Relaxed structures: Fm-3m Au(100) on Pm-3m RuAl(100)

1 cell of Au(100) on 1 of RuAl(100), with [01-1] along [010]; the film is strained by +2.5% and +2.5% in the plane and −4.6% along its normal. The learned potential PET-MAD placed the film on the substrate, for up to three pairs of terminations. DFT then relaxed up to 6 Å on each side of the interface, with the rest of the substrate held and the rest of the film rigid, and the same atoms of each slab alone.

The interface (Al4Au6Ru4), relaxed in r2SCAN+rVV10:
14
Lattice="2.9786 0 0 0 2.9786 0 0 0 35.84" pbc="T T F"
Al 1.49 1.49 6.999
Ru 0.001 2.977 8.265
Al 1.49 1.489 9.823
Ru 0 2.978 11.272
Al 1.489 1.489 12.749
Ru 2.978 0.001 14.237
Al 1.488 1.491 15.708
Ru 2.977 0.001 17.155
Au 1.488 1.492 19.031
Au 2.976 0.004 20.979
Au 1.486 1.494 22.946
Au 2.975 0.004 24.908
Au 1.487 1.49 26.891
Au 0 0.002 28.834

The strained slab of Fm-3m Au(100) alone (Au6), relaxed in r2SCAN+rVV10:
6
Lattice="2.9786 0 0 0 2.9786 0 0 0 23.04" pbc="T T F"
Au 1.486 1.492 6.719
Au 2.975 0.003 8.612
Au 1.485 1.493 10.563
Au 2.975 0.004 12.508
Au 1.486 1.49 14.49
Au 2.978 0.002 16.433

The interface (Al4Au6Ru4), relaxed in r2SCAN+rVV10:
14
Lattice="2.9786 0 0 0 2.9786 0 0 0 35.84" pbc="T T F"
Ru 0.003 0.002 7.052
Al 1.492 1.491 8.445
Ru 0.002 0.001 9.917
Al 1.49 1.49 11.41
Ru 0 0 12.87
Al 1.489 1.489 14.355
Ru 2.977 0 15.86
Al 1.488 1.489 17.209
Au 2.977 2.978 18.905
Au 1.484 1.493 20.94
Au 2.971 0.004 22.93
Au 1.481 1.493 24.903
Au 2.971 0 26.886
Au 1.485 1.491 28.828
